Relaxed structures: Mg5Pt3

Films of Mg5Pt3 with (101) faces were cut to different thicknesses. Each has the bulk's composition, and bare surfaces. The in-plane lattice was held at the bulk's, and all atoms relaxed.

Mg5Pt3 (I4/mcm), relaxed in PBEsol:
{"group": "I4/mcm", "cell": {"a": 10.238, "c": 5.277}, "sites": [["Mg", "4b", 0, 0.5, 0.25], ["Mg", "16k", 0.0786, 0.218, 0], ["Pt", "4a", 0, 0, 0.25], ["Pt", "8h", 0.1619, 0.3381, 0.5]]}

The (101) surface of Mg5Pt3 (I4/mcm), 4.7 Å film, relaxed in r2SCAN:
16
Lattice="7.7121 -0.0042 0 -0.9087 7.6584 0 0 0 16.9539" pbc="T T F"
Mg 5.703 5.768 6.646
Mg 0.032 1.009 7.065
Mg 4.634 2.417 7.125
Pt 0.363 6.358 7.235
Pt 2.079 2.748 7.417
Mg 2.812 5.328 7.465
Pt 4.51 7.648 8.105
Mg -0.096 3.995 8.411
Mg 2.807 0.446 8.543
Pt 5.005 4.447 8.849
Pt 0.632 1.693 9.537
Mg 6.703 6.768 9.489
Pt 1.44 5.742 9.719
Mg 5.789 2.02 9.829
Mg 2.679 3.432 9.888
Mg 3.811 6.327 10.308

The (101) surface of Mg5Pt3 (I4/mcm), 4.7 Å film, relaxed in PBEsol:
16
Lattice="7.705 0 0 -0.9036 7.6519 0 0 0 16.9539" pbc="T T F"
Mg 5.707 5.747 6.624
Mg 0.039 1.01 7.04
Mg 4.641 2.415 7.121
Pt 0.363 6.354 7.258
Pt 2.083 2.755 7.442
Mg 2.816 5.332 7.445
Pt 4.526 7.627 8.103
Mg -0.111 3.987 8.409
Mg 2.822 0.452 8.545
Pt 4.987 4.464 8.851
Pt 0.628 1.684 9.512
Mg 6.697 6.759 9.509
Pt 1.445 5.737 9.696
Mg 5.775 2.024 9.833
Mg 2.672 3.429 9.914
Mg 3.805 6.344 10.33

The (101) surface of Mg5Pt3 (I4/mcm), 7.0 Å film, relaxed in r2SCAN:
24
Lattice="7.7121 -0.0042 0 -0.9087 7.6584 0 0 0 19.2993" pbc="T T F"
Mg 5.785 5.86 6.556
Mg 4.625 2.389 7.075
Mg -0.055 1.069 7.164
Pt 0.438 6.534 7.265
Pt 2.053 2.654 7.395
Mg 2.86 5.288 7.437
Pt 4.433 7.572 7.996
Mg -0.04 4.026 8.103
Pt 5.104 4.454 8.712
Mg 2.763 0.559 8.825
Mg 6.608 6.738 9.462
Mg 5.816 1.987 9.65
Pt 1.407 5.707 9.65
Mg 2.729 3.335 9.837
Mg 3.847 6.446 10.474
Pt 0.637 1.573 10.588
Mg -0.093 4.073 11.197
Pt 3.812 1.273 11.304
Pt 6.011 5.987 11.904
Mg 0.82 7.101 11.863
Pt 2.342 4.842 12.034
Mg 4.684 3.708 12.135
Mg 6.355 0.851 12.224
Mg 1.953 2.415 12.744

The (101) surface of Mg5Pt3 (I4/mcm), 7.0 Å film, relaxed in PBEsol:
24
Lattice="7.705 0 0 -0.9036 7.6519 0 0 0 19.2993" pbc="T T F"
Mg 5.786 5.844 6.556
Mg 4.629 2.389 7.084
Mg -0.051 1.068 7.176
Pt 0.443 6.522 7.282
Pt 2.055 2.656 7.394
Mg 2.86 5.284 7.429
Pt 4.437 7.554 8.007
Mg -0.042 4.013 8.113
Pt 5.099 4.471 8.741
Mg 2.768 0.56 8.819
Mg 6.607 6.745 9.47
Mg 5.811 1.988 9.65
Pt 1.408 5.703 9.65
Mg 2.736 3.337 9.829
Mg 3.846 6.451 10.481
Pt 0.655 1.572 10.559
Mg -0.1 4.064 11.186
Pt 3.794 1.276 11.292
Pt 6.011 5.988 11.905
Mg 0.822 7.095 11.87
Pt 2.335 4.841 12.017
Mg 4.682 3.711 12.123
Mg 6.347 0.861 12.216
Mg 1.938 2.415 12.744

The (101) surface of Mg5Pt3 (I4/mcm), 9.4 Å film, relaxed in r2SCAN:
32
Lattice="7.7121 -0.0042 0 -0.9087 7.6584 0 0 0 21.6447" pbc="T T F"
Mg 5.641 5.732 6.481
Mg 4.464 2.301 7.006
Mg -0.054 0.959 7.185
Pt 0.293 6.297 7.2
Mg 2.744 5.259 7.346
Pt 1.961 2.701 7.668
Pt 4.377 7.492 7.942
Mg -0.303 3.89 8.18
Mg 2.701 0.37 8.609
Pt 4.877 4.414 8.729
Mg 6.55 6.604 9.44
Mg 5.529 1.908 9.632
Pt 1.333 5.537 9.592
Pt 0.486 1.66 9.89
Mg 2.768 3.185 10.093
Mg 3.754 6.447 10.368
Mg -0.142 4.043 11.277
Mg 0.844 7.306 11.552
Pt 4.034 1.173 11.755
Mg 6.704 0.92 12.013
Pt 2.279 4.953 12.053
Mg 4.774 3.883 12.205
Pt 6.448 6.073 12.916
Mg 1.819 2.463 13.036
Mg 3.915 6.6 13.465
Pt 6.947 2.995 13.703
Pt 2.56 0.131 13.976
Mg 0.868 5.232 14.298
Pt 3.319 4.193 14.445
Mg 4.575 1.873 14.46
Mg 0.057 0.532 14.638
Mg 5.684 4.754 15.164

The (101) surface of Mg5Pt3 (I4/mcm), 9.4 Å film, relaxed in PBEsol:
32
Lattice="7.705 0 0 -0.9036 7.6519 0 0 0 21.6447" pbc="T T F"
Mg 5.617 5.714 6.467
Mg 4.441 2.292 7.011
Mg -0.039 0.961 7.182
Pt 0.268 6.27 7.22
Mg 2.729 5.293 7.301
Pt 1.957 2.755 7.731
Pt 4.378 7.482 7.944
Mg -0.358 3.871 8.191
Mg 2.686 0.367 8.574
Pt 4.813 4.421 8.732
Mg 6.529 6.579 9.456
Mg 5.5 1.909 9.641
Pt 1.343 5.497 9.574
Pt 0.477 1.653 9.858
Mg 2.764 3.165 10.155
Mg 3.728 6.465 10.365
Mg -0.113 4.02 11.28
Mg 0.85 7.32 11.489
Pt 4.041 1.18 11.786
Mg 6.723 0.924 12.004
Pt 2.272 4.987 12.071
Mg 4.79 3.906 12.189
Pt 6.506 6.064 12.913
Mg 1.832 2.465 13.07
Mg 3.972 6.613 13.453
Pt 6.942 3.002 13.7
Pt 2.561 0.077 13.914
Mg 0.886 5.191 14.344
Pt 3.347 4.215 14.425
Mg 4.557 1.872 14.462
Mg 0.077 0.541 14.634
Mg 5.703 4.77 15.177

The (101) surface of Mg5Pt3 (I4/mcm), 11.7 Å film, relaxed in r2SCAN:
40
Lattice="7.7121 -0.0042 0 -0.9087 7.6584 0 0 0 23.9901" pbc="T T F"
Mg 5.823 5.806 6.517
Mg 4.594 2.318 6.982
Pt 0.481 6.452 7.229
Mg -0.007 1.009 7.274
Mg 2.878 5.222 7.379
Pt 2.08 2.614 7.562
Pt 4.475 7.495 7.978
Mg -0.068 3.964 8.145
Pt 5.092 4.452 8.688
Mg 2.876 0.449 8.834
Mg 5.706 1.972 9.545
Mg 6.652 6.667 9.502
Pt 1.424 5.615 9.599
Mg 2.881 3.292 9.931
Pt 0.651 1.684 10.062
Mg 3.941 6.375 10.471
Mg -0.176 4.08 11.235
Pt 3.943 1.194 11.499
Mg 0.864 7.216 11.712
Mg 6.59 1.035 11.995
Pt 2.3 4.889 11.995
Mg 4.779 3.737 12.278
Pt 6.149 6.084 12.491
Mg 1.786 2.336 12.755
Mg 3.582 6.693 13.519
Pt 7.022 2.872 13.928
Mg 0.645 5.279 14.06
Mg 7.624 0.267 14.445
Pt 3.123 4.105 14.391
Mg 4.463 1.762 14.488
Mg 5.535 4.937 15.156
Pt 1.538 7.611 15.302
Mg 1.658 2.43 15.845
Pt 4.632 7.356 16.012
Pt 0.065 4.404 16.429
Mg 2.562 5.502 16.611
Mg 6.429 2.14 16.717
Pt 4.065 3.267 16.761
Mg -0.524 6.866 17.008
Mg 3.705 0.838 17.473

The (101) surface of Mg5Pt3 (I4/mcm), 11.7 Å film, relaxed in PBEsol:
40
Lattice="7.705 0 0 -0.9036 7.6519 0 0 0 23.9901" pbc="T T F"
Mg 5.82 5.792 6.496
Mg 4.581 2.3 6.99
Mg -0.006 1.005 7.272
Pt 0.473 6.438 7.256
Mg 2.867 5.216 7.363
Pt 2.072 2.615 7.608
Pt 4.483 7.467 7.992
Mg -0.087 3.956 8.152
Pt 5.074 4.467 8.689
Mg 2.883 0.436 8.84
Mg 5.7 1.974 9.548
Mg 6.653 6.667 9.518
Pt 1.436 5.593 9.6
Pt 0.664 1.7 10.037
Mg 2.907 3.29 9.956
Mg 3.948 6.376 10.481
Mg -0.169 4.077 11.237
Pt 3.954 1.2 11.52
Mg 0.878 7.223 11.695
Mg 6.604 1.06 11.995
Pt 2.306 4.893 11.995
Mg 4.787 3.749 12.295
Pt 6.15 6.097 12.47
Mg 1.786 2.34 12.753
Mg 3.586 6.698 13.51
Pt 7.032 2.889 13.953
Mg 0.643 5.302 14.034
Mg 7.617 0.27 14.442
Pt 3.103 4.111 14.39
Mg 4.461 1.766 14.472
Mg 5.517 4.944 15.15
Pt 1.558 7.592 15.301
Mg 1.655 2.407 15.838
Pt 4.607 7.357 15.998
Pt 0.071 4.394 16.382
Mg 2.561 5.488 16.627
Mg 6.421 2.142 16.718
Pt 4.055 3.254 16.734
Mg -0.536 6.849 17
Mg 3.69 0.837 17.495
